Relaxed structures from a DFT study of these cases:
- N on O's site with added H near the interface of amorphous Al2O3 on bixbyite In2O3(001)
- N on O's site near the interface of amorphous Al2O3 on bixbyite In2O3(001)

They can include metastable forms and reference structures, such as a clean host or a free molecule. Learned potentials proposed many of the starting structures, and made any amorphous part.

A periodic cell (Al44HIn48NO137, charge +4), relaxed in r2SCAN:
231
Lattice="10.1571 0 0 0 10.1571 0 0 0 26.5713" pbc="T T T"
O 6.722 4.172 0.035
O 8.808 6.352 0.021
O 2.213 4.532 0.108
O 3.943 9.361 0.285
In 0.272 4.948 0.996
In 2.653 7.749 0.984
In 0.249 9.829 1.071
In 8.011 2.742 1.18
In 2.788 2.784 1.177
In 5.361 5.437 1.246
In 7.693 7.764 1.241
In 5.27 0.516 1.303
O 9.356 1.258 2.064
O 1.262 6.43 2.109
O 6.354 9.102 2.143
O 4.297 3.992 2.187
O 4.039 6.779 2.322
O 1.76 9.158 2.406
O 3.693 1.323 2.539
O 8.86 4.183 2.473
O 6.813 6.325 2.51
O 9.138 8.691 2.495
O 6.556 1.747 2.562
O 1.44 3.651 2.575
In 7.87 0.149 3.349
In 2.722 5.234 3.317
In 10.061 2.712 3.679
In 0.533 7.754 3.665
In 5.548 7.752 3.686
In 4.976 2.667 3.763
In 2.7 0.155 3.999
In 7.848 5.228 4.053
O 8.804 1.298 4.849
O 1.403 1.724 4.811
O 6.5 3.68 4.808
O 9.145 6.818 4.793
O 4.036 8.725 4.751
O 6.827 9.197 4.849
O 3.71 4.133 4.879
O 1.774 6.355 4.859
O 6.365 6.439 5.226
O 1.289 9.12 5.205
O 4.145 1.337 5.267
O 9.265 4.039 5.25
In 0.194 0.506 6.217
In 2.733 2.709 6.223
In 7.828 2.706 6.223
In 5.266 4.906 6.231
In 0.197 5.593 6.221
In 2.709 7.781 6.213
In 7.794 7.786 6.206
In 5.264 9.968 6.208
O 6.379 1.368 7.171
O 1.31 4.053 7.199
O 4.136 6.442 7.189
O 9.219 9.129 7.171
O 6.837 4.127 7.548
O 8.766 6.367 7.547
O 3.676 9.212 7.539
O 1.754 1.29 7.568
O 9.154 1.732 7.633
O 1.372 6.825 7.635
O 6.447 8.754 7.625
O 4.065 3.674 7.657
In 7.789 0.175 8.392
In 2.713 5.249 8.423
In 4.893 7.805 8.744
In 9.985 7.791 8.748
In 0.528 2.715 8.753
In 5.601 2.705 8.758
In 2.704 0.177 9.094
In 7.803 5.25 9.078
O 6.439 6.824 9.837
O 6.82 1.288 9.934
O 4.04 1.748 9.923
O 9.141 3.674 9.865
O 3.655 6.397 9.949
O 1.351 8.772 9.878
O 8.748 9.223 9.93
O 1.74 4.145 9.982
O 1.275 1.377 10.344
O 6.389 4.07 10.293
O 9.215 6.447 10.326
O 4.109 9.162 10.317
In 5.251 5.6 11.249
In 5.214 0.547 11.306
In 2.692 2.698 11.331
In 7.806 2.721 11.266
In 0.16 4.892 11.294
In 2.689 7.833 11.284
In 7.755 7.801 11.253
In 0.136 10.015 11.285
O 4.152 4.042 12.179
O 6.309 9.143 12.212
O 1.245 6.444 12.348
O 9.199 1.383 12.37
O 6.434 1.819 12.625
O 8.765 4.131 12.635
O 6.806 6.376 12.607
O 4.037 6.864 12.649
O 9.097 8.777 12.643
O 1.676 9.21 12.652
O 3.626 1.331 12.843
O 1.374 3.663 12.761
In 7.692 0.156 13.411
In 2.737 5.284 13.385
In 4.928 2.763 13.839
In 0.416 7.769 13.786
In 5.545 7.758 13.838
In 9.998 2.741 13.911
In 7.871 5.29 14.149
In 2.531 0.13 14.244
O 3.863 4.326 14.836
O 6.992 8.941 14.85
O 8.911 7.003 14.882
N 4.115 8.99 15.018
O 1.048 1.425 15.105
O 6.673 3.571 15.07
O 8.657 1.123 15.199
O 5.775 1.218 15.185
O 9.3 4.146 15.347
O 6.14 6.181 15.261
O 2.156 6.358 15.267
H 3.587 8.217 15.426
O 1.059 8.92 15.463
Al 7.223 2.001 15.779
Al 7.963 8.066 15.977
Al 4.734 0.199 16.148
Al 10.098 0.194 16.112
Al 5.982 4.738 16.244
O 3.323 1.237 16.328
Al 3.028 4.965 16.302
O 1.571 3.9 16.404
Al 1.574 7.297 16.702
Al 1.861 2.127 16.767
Al 10.153 4.736 16.755
O 9.082 9.073 16.944
O 4.585 4.144 17.155
O 0.02 6.487 17.172
O 7.429 4.867 17.377
O 7.006 7.606 17.369
O 7.253 2.078 17.542
O 0.573 1.105 17.557
O 5.556 9.918 17.601
O 2.792 6.146 17.676
O 1.359 8.509 18.032
Al 7.949 3.468 18.439
O 9.728 3.945 18.371
Al 7.5 6.294 18.408
Al 9.764 8.182 18.413
O 2.371 2.837 18.511
Al 4.103 3.238 18.583
Al 5.818 8.336 18.586
Al 6.479 0.837 18.715
O 4.09 8.067 18.965
Al 0.693 0.741 19.303
Al 2.519 8.743 19.33
O 4.964 1.853 19.381
Al 3.465 6.328 19.38
O 6.098 6.593 19.387
Al 1.037 3.602 19.459
O 8.801 6.95 19.467
O 6.783 9.421 19.615
O 6.858 3.975 19.714
O 4.166 4.601 19.692
O 9.684 9.561 19.651
O 2.398 0.285 19.758
O 7.667 1.486 19.999
O 0.248 2.201 20.247
O 2.047 7.29 20.218
O 1.772 4.767 20.572
Al 5.83 5.322 20.612
Al 8.175 9.88 20.678
Al 3.88 1.024 20.759
Al 6.435 2.58 20.87
O 4.252 6.309 21.218
Al 8.406 6.785 21.265
O 3.035 2.447 21.53
Al 3.564 4.243 21.48
Al 9.246 2.304 21.645
Al 1.456 6.275 21.554
O 5.513 1.201 21.696
O 5.362 3.921 21.779
O 7.855 8.399 21.814
O 3.677 9.479 21.763
O 7.1 5.75 21.851
O 7.729 3.04 22.029
O 9.884 6.111 22.012
O 9.07 0.573 22.064
Al 3.906 7.726 22.191
O 0.11 3.385 22.667
O 2.284 7.313 22.807
Al 1.821 2.803 22.892
O 1.429 0.923 22.951
O 2.658 4.54 23.003
Al 6.773 4.175 23.05
Al 2.884 10.138 23.193
Al 10.093 0.059 23.407
Al 5.698 1.139 23.426
Al 9.765 4.961 23.44
Al 6.968 8.318 23.36
O 5.213 7.799 23.476
O 0.016 8.547 23.964
O 6.882 10.018 24.016
O 4.096 0.871 24.116
O 6.233 2.666 24.09
O 8.152 4.727 24.165
O 5.435 5.174 24.298
O 0.768 5.795 24.541
O 7.821 7.297 24.499
Al 1.668 7.641 24.523
O 2.51 9.254 24.626
O 1.759 2.99 24.668
O 9.486 1.043 24.815
Al 2.391 4.792 24.888
Al 4.836 6.801 24.919
O 4.527 4.36 25.185
O 3.132 6.665 25.303
Al 7.898 0.417 25.389
Al 9.36 7.781 25.414
Al 7.455 5.693 25.514
Al 0.522 2.176 25.593
Al 3.251 0.392 25.733
Al 5.676 2.905 25.734
O 6.005 6.756 26.279
O 0.861 8.028 26.298
O 8.545 9.192 26.335
O 6.882 1.444 26.388
O 1.641 1.085 26.546
O 4.303 1.925 26.453
O 9.688 3.257 26.52

A periodic cell (Al44HIn48NO137), relaxed in r2SCAN:
231
Lattice="10.1571 0 0 0 10.1571 0 0 0 26.5713" pbc="T T T"
O 6.568 4.024 0.119
O 1.952 4.528 0.196
O 3.865 9.41 0.326
In 2.644 7.711 0.905
In 0.086 4.943 1.008
In 7.878 2.67 1.135
In 7.577 7.706 1.13
In 0.201 9.782 1.062
In 5.264 0.529 1.243
In 2.708 2.795 1.169
In 5.277 5.388 1.16
O 9.309 1.202 2.094
O 1.18 6.397 2.123
O 6.297 9.063 2.127
O 4.199 3.995 2.223
O 3.979 6.755 2.294
O 1.712 9.118 2.404
O 3.648 1.312 2.526
O 8.765 4.114 2.472
O 6.748 6.28 2.491
O 9.058 8.614 2.462
O 6.497 1.701 2.627
O 1.385 3.594 2.644
In 7.821 0.085 3.308
In 2.65 5.208 3.282
In 0.481 7.725 3.629
In 5.505 7.705 3.63
In 4.91 2.647 3.74
In 9.99 2.646 3.65
In 2.664 0.12 3.958
In 7.786 5.192 4.019
O 4.012 8.688 4.735
O 1.355 1.675 4.817
O 6.445 3.643 4.814
O 9.11 6.769 4.78
O 6.793 9.15 4.838
O 8.749 1.233 4.856
O 3.657 4.113 4.899
O 1.74 6.321 4.862
O 9.214 3.996 5.24
O 6.322 6.405 5.219
O 1.263 9.076 5.198
O 4.104 1.299 5.265
In 0.167 0.468 6.195
In 2.697 2.673 6.202
In 7.79 2.66 6.198
In 5.232 4.862 6.216
In 0.171 5.545 6.186
In 2.69 7.744 6.186
In 7.765 7.742 6.178
In 5.244 9.931 6.175
O 9.198 9.088 7.144
O 6.35 1.327 7.173
O 1.28 4.016 7.195
O 4.119 6.406 7.189
O 6.817 4.085 7.543
O 8.756 6.328 7.526
O 3.666 9.173 7.529
O 1.737 1.252 7.571
O 9.132 1.701 7.629
O 1.368 6.779 7.622
O 6.436 8.722 7.608
O 4.042 3.626 7.667
In 7.775 0.138 8.373
In 2.703 5.211 8.409
In 0.52 2.67 8.745
In 4.894 7.766 8.721
In 9.992 7.762 8.704
In 5.599 2.666 8.755
In 2.716 0.149 9.083
In 7.81 5.196 9.055
O 6.452 6.781 9.795
O 1.368 8.736 9.847
O 6.827 1.245 9.948
O 4.049 1.719 9.946
O 9.142 3.621 9.876
O 8.773 9.193 9.891
O 1.744 4.103 9.969
O 3.666 6.351 9.959
O 1.289 1.343 10.347
O 6.402 4.012 10.291
O 9.249 6.394 10.276
O 4.133 9.136 10.303
In 5.28 5.556 11.216
In 7.814 7.749 11.189
In 5.235 0.513 11.317
In 2.698 2.679 11.336
In 7.81 2.673 11.295
In 0.164 4.847 11.286
In 2.717 7.805 11.263
In 0.16 9.967 11.27
O 4.164 4.04 12.19
O 6.36 9.086 12.163
O 1.272 6.421 12.284
O 9.242 1.345 12.387
O 6.912 6.258 12.502
O 9.142 8.725 12.592
O 1.726 9.159 12.616
O 6.436 1.765 12.677
O 1.374 3.647 12.741
O 8.782 4.076 12.656
O 4.1 6.91 12.691
O 3.623 1.309 12.869
In 7.754 0.092 13.39
In 2.737 5.313 13.361
In 5.789 7.598 13.721
In 0.431 7.692 13.825
In 4.904 2.777 13.883
In 10.019 2.757 13.957
In 2.473 0.116 14.209
In 7.902 5.242 14.186
O 3.683 4.283 14.833
O 8.861 7.019 14.786
O 6.929 8.954 14.836
O 6.65 3.53 15.104
O 8.652 1.179 15.179
O 1.196 1.594 15.211
O 6.092 6.079 15.164
O 2.044 6.558 15.153
O 5.593 1.234 15.285
O 0.936 9.135 15.307
O 9.35 4.188 15.38
H 4.409 8.628 15.441
N 3.586 9.158 15.733
Al 7.138 1.934 15.804
Al 8.025 8.107 15.943
Al 10.084 0.288 16.134
Al 5.999 4.751 16.296
Al 3.038 5.077 16.312
Al 2.269 7.871 16.403
Al 4.535 0.457 16.467
O 1.529 4.147 16.574
Al 10.046 4.891 16.847
O 3.482 1.763 16.947
Al 1.797 2.342 16.918
O 9.076 9.173 16.923
O 4.562 4.231 17.144
O 7.008 7.628 17.273
O 7.432 4.835 17.372
O 9.572 6.531 17.36
O 3.109 6.446 17.46
O 0.548 1.191 17.579
O 7.279 2.046 17.56
O 5.617 9.964 17.629
O 1.434 8.535 17.874
Al 7.758 6.37 18.266
Al 9.824 8.173 18.319
Al 7.936 3.467 18.441
Al 4.01 3.12 18.458
O 9.685 3.999 18.456
Al 5.907 8.321 18.544
O 2.225 2.95 18.659
Al 6.515 0.826 18.782
O 4.182 8.188 19.008
O 6.159 6.517 19.213
Al 0.713 0.798 19.324
Al 3.702 6.394 19.272
Al 2.543 8.757 19.259
O 4.963 1.832 19.412
Al 0.951 3.673 19.606
O 4.127 4.573 19.623
O 8.796 7.12 19.562
O 6.865 9.381 19.594
O 9.765 9.571 19.618
O 2.406 0.289 19.733
O 6.856 3.887 19.717
O 7.667 1.443 20.064
O 2.091 7.254 20.052
O 0.195 2.209 20.284
Al 5.91 5.292 20.519
O 1.759 4.775 20.717
Al 8.232 9.848 20.678
Al 3.906 1.023 20.775
Al 6.434 2.57 20.923
O 4.354 6.368 21.115
Al 8.439 6.853 21.285
Al 1.475 6.382 21.449
O 3.046 2.436 21.524
Al 3.591 4.236 21.46
Al 9.259 2.284 21.715
O 5.394 3.956 21.748
O 7.217 5.703 21.707
O 5.51 1.211 21.754
O 3.695 9.487 21.752
O 7.819 8.43 21.858
O 9.945 6.194 21.995
O 9.125 0.539 22.072
O 7.73 2.987 22.104
Al 3.994 7.725 22.176
O 0.192 3.393 22.631
O 2.343 7.316 22.726
Al 1.897 2.81 22.939
O 1.456 0.93 22.957
Al 6.865 4.274 23.045
O 2.835 4.444 23.104
Al 2.906 10.131 23.188
Al 10.14 0.037 23.42
Al 9.917 4.989 23.385
Al 6.888 8.323 23.386
Al 5.687 1.191 23.494
O 5.173 7.759 23.511
O 0.089 8.522 23.936
O 6.848 10.032 24.028
O 4.066 0.896 24.127
O 8.383 4.698 24.129
O 6.12 2.74 24.158
O 6.066 5.398 24.159
O 7.909 7.377 24.444
O 0.872 5.835 24.5
Al 1.727 7.627 24.473
O 2.483 9.279 24.62
O 1.708 2.988 24.716
O 9.472 1.004 24.806
Al 4.829 6.388 24.903
Al 2.421 4.77 25.024
Al 7.456 5.776 25.256
O 3.124 6.774 25.343
Al 7.898 0.334 25.401
Al 9.423 7.753 25.39
Al 0.455 2.17 25.614
Al 5.323 3.234 25.633
O 4.208 4.612 25.611
Al 3.203 0.41 25.739
O 6.03 6.758 26.284
O 0.86 8.028 26.308
O 8.591 9.124 26.32
O 4.231 1.956 26.435
O 6.921 1.174 26.53
O 8.786 6.312 26.52
O 1.576 1.076 26.564
O 9.583 3.176 26.562

A periodic cell (Al44HIn48NO137), relaxed in r2SCAN:
231
Lattice="10.1571 0 0 0 10.1571 0 0 0 26.5713" pbc="T T T"
O 1.581 1.087 -0.003
O 9.584 3.185 -0.001
O 6.567 4.014 0.134
O 1.958 4.548 0.2
O 3.869 9.414 0.334
In 2.647 7.715 0.916
In 0.089 4.947 1.018
In 7.882 2.666 1.141
In 7.587 7.709 1.135
In 0.208 9.788 1.067
In 2.712 2.805 1.172
In 5.286 5.389 1.162
In 5.27 0.529 1.252
O 9.312 1.203 2.1
O 1.184 6.403 2.132
O 6.303 9.063 2.133
O 4.204 4 2.23
O 3.986 6.756 2.296
O 1.717 9.122 2.411
O 3.652 1.316 2.532
O 8.769 4.114 2.48
O 6.755 6.281 2.495
O 9.065 8.616 2.467
O 6.502 1.7 2.633
O 1.387 3.599 2.647
In 7.826 0.084 3.317
In 2.656 5.21 3.29
In 0.485 7.727 3.64
In 5.513 7.704 3.638
In 4.914 2.647 3.747
In 9.996 2.646 3.659
In 2.671 0.12 3.966
In 7.79 5.191 4.028
O 4.017 8.684 4.742
O 1.361 1.675 4.825
O 6.45 3.639 4.823
O 9.115 6.768 4.789
O 6.799 9.147 4.848
O 8.756 1.231 4.864
O 3.661 4.11 4.908
O 1.744 6.319 4.869
O 9.219 3.993 5.249
O 6.328 6.401 5.226
O 1.269 9.075 5.206
O 4.111 1.296 5.272
In 0.172 0.464 6.206
In 2.703 2.669 6.214
In 7.795 2.656 6.209
In 5.238 4.857 6.228
In 0.177 5.54 6.197
In 2.696 7.739 6.196
In 7.77 7.738 6.19
In 5.249 9.927 6.187
O 6.357 1.321 7.184
O 1.285 4.01 7.207
O 4.123 6.4 7.197
O 9.204 9.083 7.157
O 8.76 6.322 7.536
O 3.671 9.166 7.537
O 1.742 1.244 7.58
O 9.137 1.696 7.639
O 6.824 4.08 7.556
O 1.373 6.772 7.631
O 6.441 8.716 7.62
O 4.049 3.619 7.678
In 7.781 0.133 8.387
In 2.707 5.202 8.422
In 4.896 7.757 8.733
In 9.997 7.753 8.716
In 0.528 2.66 8.759
In 5.606 2.659 8.77
In 2.719 0.137 9.094
In 7.82 5.186 9.069
O 6.455 6.77 9.805
O 9.152 3.612 9.893
O 1.371 8.725 9.861
O 8.78 9.186 9.907
O 6.835 1.239 9.961
O 4.053 1.706 9.951
O 1.75 4.088 9.986
O 3.669 6.34 9.967
O 6.416 4.005 10.307
O 9.258 6.382 10.288
O 4.133 9.122 10.313
O 1.29 1.328 10.359
In 5.289 5.546 11.23
In 7.816 7.739 11.196
In 5.233 0.502 11.326
In 7.826 2.667 11.311
In 0.178 4.835 11.306
In 2.715 7.789 11.275
In 0.165 9.952 11.293
In 2.701 2.654 11.355
O 4.168 4.02 12.184
O 6.367 9.082 12.17
O 1.271 6.404 12.311
O 9.257 1.337 12.409
O 6.93 6.259 12.522
O 9.133 8.7 12.616
O 1.715 9.133 12.633
O 6.449 1.757 12.679
O 8.806 4.066 12.684
O 4.113 6.896 12.681
O 1.403 3.635 12.775
O 3.626 1.278 12.879
In 7.763 0.094 13.396
In 2.762 5.296 13.387
In 5.78 7.607 13.724
In 0.412 7.663 13.843
In 4.921 2.756 13.867
In 10.049 2.757 13.999
In 2.475 0.043 14.249
In 7.946 5.261 14.207
O 3.854 4.34 14.834
O 6.902 8.985 14.842
O 8.857 7.027 14.902
O 6.72 3.541 15.096
O 2.126 6.49 15.146
O 8.662 1.17 15.205
O 1.207 1.541 15.226
O 6.134 6.122 15.18
O 5.608 1.264 15.292
O 0.875 9.073 15.333
O 9.446 4.261 15.398
H 4.241 8.488 15.454
Al 7.157 1.945 15.816
N 3.532 9.139 15.795
Al 7.963 8.155 15.963
Al 10.088 0.266 16.163
Al 6.008 4.748 16.238
Al 3.126 5.098 16.306
Al 4.53 0.439 16.434
O 1.66 4.089 16.504
Al 1.976 7.7 16.547
Al 0.12 4.974 16.804
Al 1.832 2.316 16.925
O 3.514 1.757 16.97
O 9.055 9.148 16.971
O 4.623 4.248 17.171
O 0.276 6.695 17.224
O 7.457 4.938 17.343
O 6.954 7.659 17.309
O 3.124 6.439 17.51
O 0.527 1.224 17.592
O 7.331 2.122 17.567
O 5.668 10.05 17.603
O 1.471 8.764 17.945
Al 9.909 8.163 18.309
Al 8.011 3.567 18.398
O 9.758 4.119 18.404
Al 7.435 6.367 18.368
Al 4.031 3.142 18.466
Al 5.854 8.473 18.515
O 2.249 2.974 18.659
Al 6.554 0.901 18.778
O 4.183 8.291 19.035
O 5.92 6.536 19.225
Al 0.708 0.798 19.327
Al 3.793 6.448 19.264
Al 2.561 8.84 19.316
O 5.007 1.879 19.432
O 8.754 7.004 19.393
Al 0.977 3.712 19.59
O 6.865 9.426 19.592
O 9.761 9.549 19.65
O 6.912 3.957 19.693
O 4.155 4.576 19.653
O 2.41 0.366 19.807
O 7.691 1.472 20.077
O 2.1 7.312 20.053
O 0.181 2.251 20.246
Al 5.859 5.28 20.558
O 1.78 4.799 20.724
Al 8.239 9.88 20.68
Al 3.919 1.066 20.797
Al 6.45 2.6 20.907
O 4.313 6.358 21.167
Al 8.459 6.847 21.206
Al 1.503 6.415 21.433
Al 3.578 4.271 21.472
O 3.062 2.47 21.552
Al 9.268 2.313 21.693
O 7.204 5.753 21.664
O 5.531 1.235 21.757
O 5.406 3.958 21.762
O 7.854 8.424 21.807
O 3.713 9.506 21.769
O 9.954 6.214 21.942
O 9.135 0.569 22.072
O 7.743 3.023 22.089
Al 3.992 7.746 22.2
O 0.203 3.416 22.617
O 2.336 7.347 22.734
O 1.465 0.953 22.969
Al 1.902 2.833 22.951
Al 6.87 4.266 23.061
O 2.838 4.471 23.125
Al 2.915 10.154 23.197
Al 10.146 0.062 23.422
Al 9.925 5.017 23.36
Al 6.917 8.321 23.352
Al 5.705 1.196 23.495
O 5.196 7.77 23.508
O 0.096 8.549 23.94
O 6.875 10.033 24.005
O 4.085 0.907 24.136
O 8.393 4.719 24.109
O 6.138 2.747 24.165
O 6.078 5.41 24.152
O 7.929 7.389 24.428
O 0.862 5.866 24.49
Al 1.732 7.648 24.476
O 2.496 9.294 24.625
O 1.704 3.009 24.725
O 9.474 1.018 24.812
Al 4.84 6.393 24.904
Al 2.427 4.794 25.027
Al 7.471 5.799 25.242
O 3.13 6.776 25.331
Al 7.905 0.331 25.399
Al 9.437 7.76 25.387
Al 0.458 2.181 25.621
Al 5.328 3.233 25.641
O 4.221 4.619 25.615
Al 3.213 0.419 25.748
O 6.045 6.76 26.281
O 0.872 8.037 26.309
O 8.601 9.125 26.322
O 4.234 1.961 26.443
O 6.922 1.168 26.528
O 8.793 6.321 26.515

A periodic cell (Al44HIn48NO137), relaxed in r2SCAN:
231
Lattice="10.1571 0 0 0 10.1571 0 0 0 26.5713" pbc="T T T"
O 6.495 4.053 0.12
O 1.96 4.534 0.26
O 3.881 9.49 0.347
In 2.677 7.785 0.948
In 7.877 2.713 1.116
In 0.086 4.979 1.076
In 7.601 7.772 1.141
In 0.212 9.847 1.063
In 5.29 0.591 1.249
In 2.706 2.808 1.232
In 5.344 5.452 1.254
O 9.315 1.259 2.089
O 1.2 6.455 2.136
O 6.31 9.114 2.132
O 4.202 4.051 2.227
O 4.006 6.81 2.333
O 1.721 9.186 2.407
O 3.662 1.357 2.544
O 8.741 4.153 2.478
O 6.792 6.355 2.521
O 9.075 8.676 2.466
O 6.505 1.76 2.623
O 1.37 3.653 2.676
In 7.827 0.139 3.322
In 2.656 5.263 3.313
In 0.482 7.779 3.648
In 9.978 2.691 3.678
In 5.52 7.777 3.667
In 4.917 2.695 3.763
In 2.664 0.171 3.987
In 7.792 5.242 4.057
O 1.35 1.72 4.828
O 6.444 3.696 4.824
O 9.107 6.826 4.797
O 4.004 8.741 4.752
O 8.744 1.287 4.864
O 3.657 4.155 4.904
O 1.731 6.373 4.876
O 6.792 9.207 4.851
O 6.32 6.455 5.233
O 1.252 9.127 5.205
O 4.099 1.35 5.275
O 9.209 4.047 5.256
In 0.157 0.512 6.22
In 2.687 2.72 6.224
In 7.779 2.712 6.227
In 5.222 4.915 6.239
In 0.16 5.601 6.218
In 2.674 7.793 6.212
In 7.756 7.794 6.207
In 5.229 9.981 6.205
O 6.339 1.377 7.176
O 1.268 4.063 7.203
O 4.1 6.456 7.189
O 9.186 9.134 7.167
O 8.733 6.374 7.547
O 3.644 9.222 7.539
O 1.72 1.295 7.578
O 9.119 1.744 7.638
O 6.802 4.14 7.554
O 1.34 6.832 7.64
O 6.412 8.765 7.62
O 4.027 3.679 7.67
In 7.755 0.182 8.397
In 2.683 5.258 8.43
In 4.864 7.808 8.749
In 0.503 2.717 8.763
In 5.575 2.718 8.773
In 9.954 7.798 8.753
In 2.682 0.18 9.103
In 7.776 5.258 9.089
O 6.42 6.836 9.826
O 6.797 1.297 9.939
O 4.019 1.749 9.922
O 9.119 3.677 9.868
O 1.335 8.769 9.877
O 8.727 9.228 9.922
O 1.717 4.145 9.984
O 3.635 6.398 9.951
O 6.372 4.077 10.301
O 9.203 6.447 10.324
O 4.091 9.166 10.316
O 1.256 1.379 10.351
In 5.199 0.55 11.322
In 2.684 2.7 11.343
In 7.787 2.726 11.28
In 0.142 4.892 11.307
In 5.249 5.617 11.273
In 2.684 7.83 11.299
In 7.732 7.806 11.263
In 0.121 10.011 11.29
O 4.148 4.042 12.173
O 6.298 9.153 12.214
O 9.188 1.385 12.374
O 1.235 6.44 12.353
O 6.427 1.828 12.639
O 8.755 4.129 12.641
O 6.812 6.38 12.595
O 9.095 8.778 12.621
O 1.667 9.207 12.644
O 4.035 6.868 12.66
O 3.627 1.325 12.831
O 1.358 3.66 12.755
In 7.689 0.146 13.422
In 2.742 5.283 13.383
In 0.386 7.764 13.791
In 4.924 2.747 13.867
In 9.996 2.733 13.927
In 5.558 7.766 13.897
In 7.869 5.315 14.15
In 2.566 0.085 14.25
O 3.798 4.247 14.822
O 8.934 6.976 14.879
O 7.043 8.963 14.862
N 4.127 8.976 15.027
O 1.087 1.416 15.09
O 6.699 3.556 15.098
O 8.691 1.141 15.209
O 5.792 1.206 15.197
O 6.118 6.141 15.242
O 9.32 4.154 15.344
O 2.184 6.337 15.271
H 3.56 8.228 15.421
O 1.073 8.908 15.452
Al 7.239 1.983 15.791
Al 8.018 8.074 15.958
Al 10.138 0.18 16.103
Al 4.752 0.169 16.151
O 3.374 1.248 16.349
Al 6.033 4.745 16.262
Al 3.051 4.942 16.298
O 1.582 3.892 16.42
Al 1.908 2.116 16.746
Al 0.02 4.76 16.738
Al 1.615 7.279 16.707
O 9.128 9.079 16.952
O 4.626 4.126 17.134
O 0.069 6.49 17.212
O 7.468 4.875 17.399
O 7.064 7.606 17.36
O 0.626 1.091 17.542
O 7.29 2.058 17.56
O 5.582 9.903 17.616
O 2.817 6.118 17.669
O 1.44 8.499 18.043
O 9.751 3.933 18.338
Al 7.987 3.466 18.425
Al 7.595 6.323 18.406
Al 9.839 8.17 18.396
O 2.431 2.808 18.489
Al 4.16 3.208 18.561
Al 5.857 8.3 18.588
Al 6.513 0.817 18.737
O 4.136 8.003 18.976
Al 0.757 0.726 19.284
O 5.006 1.825 19.39
Al 1.084 3.608 19.38
Al 3.362 6.231 19.411
O 6.205 6.595 19.399
Al 2.593 8.723 19.36
O 8.893 6.97 19.467
O 6.822 9.406 19.621
O 9.739 9.559 19.636
O 6.92 3.917 19.727
O 4.276 4.571 19.669
O 2.457 0.278 19.766
O 7.714 1.458 20.045
O 0.301 2.204 20.192
O 1.872 4.884 20.297
O 2.109 7.335 20.317
Al 5.938 5.322 20.601
Al 8.231 9.848 20.683
Al 3.934 1.026 20.779
Al 6.487 2.578 20.924
O 4.294 6.28 21.221
Al 8.562 6.796 21.27
Al 3.686 4.253 21.433
O 3.101 2.488 21.524
Al 9.268 2.283 21.583
O 5.541 1.232 21.741
O 7.304 5.688 21.741
Al 1.658 6.182 21.657
O 5.446 3.955 21.798
O 7.9 8.384 21.817
O 3.739 9.511 21.778
O 9.163 0.554 22.037
O 10.048 6.131 22.017
O 7.76 2.966 22.11
Al 3.991 7.735 22.201
O 0.154 3.405 22.523
O 2.511 4.689 22.728
Al 1.834 2.868 22.829
O 1.492 0.985 22.947
O 2.402 7.367 22.873
Al 6.934 4.252 23.089
Al 2.936 0.012 23.207
Al 0.007 0.09 23.41
Al 9.951 4.969 23.416
Al 6.944 8.306 23.357
Al 5.736 1.201 23.486
O 5.219 7.758 23.498
O 0.111 8.584 23.958
O 6.905 10.036 23.99
O 4.112 0.936 24.127
O 6.168 2.746 24.169
O 8.427 4.681 24.179
O 6.121 5.409 24.172
O 7.95 7.383 24.446
Al 1.757 7.724 24.55
O 1.673 3.153 24.61
O 0.854 5.887 24.57
O 2.494 9.372 24.664
O 9.499 1.07 24.792
Al 4.833 6.381 24.895
Al 2.335 4.88 25.141
O 4.117 4.607 25.323
Al 7.486 5.801 25.275
Al 7.931 0.37 25.382
Al 9.45 7.782 25.398
O 3.139 6.833 25.452
Al 0.477 2.266 25.582
Al 5.278 3.292 25.581
Al 3.236 0.492 25.754
O 6.023 6.756 26.293
O 0.88 8.088 26.327
O 8.614 9.162 26.31
O 4.23 2.028 26.435
O 1.601 1.186 26.536
O 6.949 1.194 26.522
O 8.794 6.353 26.55
O 9.595 3.244 26.558
